Relaxed surfaces of SrMg2Pd2 (I4/mmm)

Miller indices refer to the conventional cell with roughly a = 4.3 Å, c = 12.0 Å. A slab's termination, or an adsorbate's site, needn't be the most stable one. Unless it was free, the lattice is the bulk crystal's, which may come from another functional.

A (103) slab (10 Mg, 10 Pd and 5 Sr atoms), relaxed in r2SCAN:
25
Lattice="4.3102 0 0 -2.1551 8.7827 0 0 0 28.5278" pbc="T T F"
Mg 2.155 2.048 7.72
Pd 0 8.154 8.092
Sr 2.155 5.609 8.484
Pd 0 3.13 8.903
Mg 0 0.438 9.122
Mg 0 7.638 10.634
Pd 0 4.96 10.876
Sr 2.155 2.465 11.316
Pd 2.155 8.749 11.818
Mg 2.155 6.058 12.089
Mg 0 4.455 13.538
Pd 0 1.774 13.797
Sr 0 8.047 14.264
Pd 2.155 5.537 14.73
Mg 2.155 2.856 14.99
Mg 0 1.253 16.439
Pd 2.155 7.344 16.71
Sr 0 4.846 17.212
Pd 2.155 2.35 17.652
Mg 0 8.455 17.894
Mg 2.155 6.873 19.406
Pd 2.155 4.18 19.625
Sr 0 1.702 20.043
Pd 0 7.94 20.436
Mg 0 5.262 20.808

A (112) slab (12 Mg, 12 Pd and 6 Sr atoms), relaxed in r2SCAN:
30
Lattice="6.0956 0 0 0 6.6802 0 0 0 30.1919" pbc="T T F"
Pd 0 4.136 7.989
Mg 1.469 2.007 8.312
Mg 4.626 2.007 8.312
Sr 3.048 5.262 8.378
Pd 0 6.584 8.976
Pd 3.048 2.707 10.333
Mg 1.53 0.569 11.039
Mg 4.565 0.569 11.039
Sr 0 3.915 11.025
Pd 3.048 5.092 11.631
Pd 0 1.308 13.131
Sr 3.048 2.51 13.736
Mg 1.524 5.847 13.741
Mg 4.572 5.847 13.741
Pd 0 3.705 14.363
Pd 3.048 6.602 15.829
Sr 0 1.117 16.456
Mg 1.524 4.46 16.451
Mg 4.572 4.46 16.451
Pd 3.048 2.319 17.061
Pd 0 5.215 18.561
Mg 1.517 3.058 19.153
Mg 4.578 3.058 19.153
Sr 3.048 6.392 19.167
Pd 0 0.92 19.859
Pd 3.048 3.722 21.216
Sr 0 5.045 21.814
Mg 1.579 1.62 21.88
Mg 4.517 1.62 21.88
Pd 3.048 6.171 22.203

A (101) slab (16 Mg, 16 Pd and 8 Sr atoms), relaxed in r2SCAN:
40
Lattice="4.3102 0 0 0 12.646 0 0 0 31.6085" pbc="T T F"
Sr 0 12.6 8.007
Mg 0 9.124 8.716
Mg 2.155 3.009 8.764
Pd 2.155 10.669 9.272
Pd 0 4.385 9.384
Pd 2.155 0.645 10.12
Pd 0 6.904 10.22
Mg 2.155 8.356 10.673
Mg 0 2.166 10.757
Sr 0 11.182 11.732
Sr 2.155 4.9 11.753
Mg 0 7.666 12.744
Mg 2.155 1.333 12.755
Pd 0 2.86 13.347
Pd 2.155 9.187 13.293
Pd 0 5.408 14.242
Pd 2.155 11.711 14.238
Mg 0 0.587 14.791
Mg 2.155 6.933 14.787
Sr 2.155 3.389 15.811
Sr 0 9.704 15.798
Mg 0 6.16 16.821
Mg 2.155 12.506 16.818
Pd 0 1.382 17.37
Pd 2.155 7.685 17.367
Pd 0 3.905 18.315
Pd 2.155 10.232 18.261
Mg 2.155 5.426 18.865
Mg 0 11.76 18.853
Sr 2.155 1.911 19.876
Sr 0 8.193 19.856
Mg 0 4.736 20.936
Mg 2.155 10.927 20.851
Pd 2.155 6.189 21.389
Pd 0 12.448 21.489
Pd 2.155 8.707 22.225
Pd 0 2.424 22.337
Mg 0 10.084 22.845
Mg 2.155 3.969 22.892
Sr 2.155 0.492 23.601

A (102) slab (24 Mg, 24 Pd and 12 Sr atoms), relaxed in r2SCAN:
60
Lattice="4.3102 0 0 0 29.3704 0 0 0 25.8683" pbc="T T F"
Mg 0 25.614 7.725
Mg 0 11.161 7.834
Sr 0 29.136 7.908
Pd 0 8.547 8.622
Pd 0 23.09 8.661
Pd 2.155 26.948 8.669
Pd 2.155 12.3 8.815
Mg 2.155 2.495 9.444
Mg 2.155 9.77 9.447
Mg 2.155 24.359 9.448
Sr 2.155 6.122 9.518
Mg 2.155 17.098 9.471
Sr 2.155 20.727 9.545
Pd 2.155 29.27 10.141
Pd 2.155 14.519 10.265
Pd 0 3.778 10.365
Pd 0 18.391 10.424
Mg 0 15.789 11.107
Mg 0 1.206 11.16
Mg 0 8.477 11.22
Sr 0 12.165 11.198
Sr 0 26.82 11.163
Mg 0 23.145 11.255
Pd 0 5.907 12.007
Pd 0 20.569 12.026
Pd 2.155 9.803 12.166
Pd 2.155 24.479 12.167
Sr 2.155 3.578 12.942
Mg 2.155 14.552 12.895
Sr 2.155 18.202 12.926
Mg 2.155 29.252 12.864
Mg 2.155 7.228 12.973
Mg 2.155 21.898 13.004
Pd 2.155 11.977 13.702
Pd 2.155 26.672 13.701
Pd 0 1.211 13.842
Pd 0 15.873 13.862
Mg 0 13.302 14.648
Mg 0 28.006 14.614
Sr 0 9.615 14.67
Mg 0 20.574 14.709
Sr 0 24.33 14.706
Mg 0 5.991 14.762
Pd 0 3.389 15.445
Pd 0 18.002 15.503
Pd 2.155 7.261 15.603
Pd 2.155 21.88 15.728
Sr 2.155 1.053 16.323
Mg 2.155 4.682 16.397
Mg 2.155 12.01 16.422
Sr 2.155 15.658 16.351
Mg 2.155 19.285 16.424
Mg 2.155 26.792 16.42
Pd 2.155 9.48 17.053
Pd 0 13.233 17.246
Pd 2.155 24.202 17.199
Pd 0 28.061 17.207
Mg 0 10.619 18.034
Sr 0 22.015 17.96
Mg 0 25.537 18.143
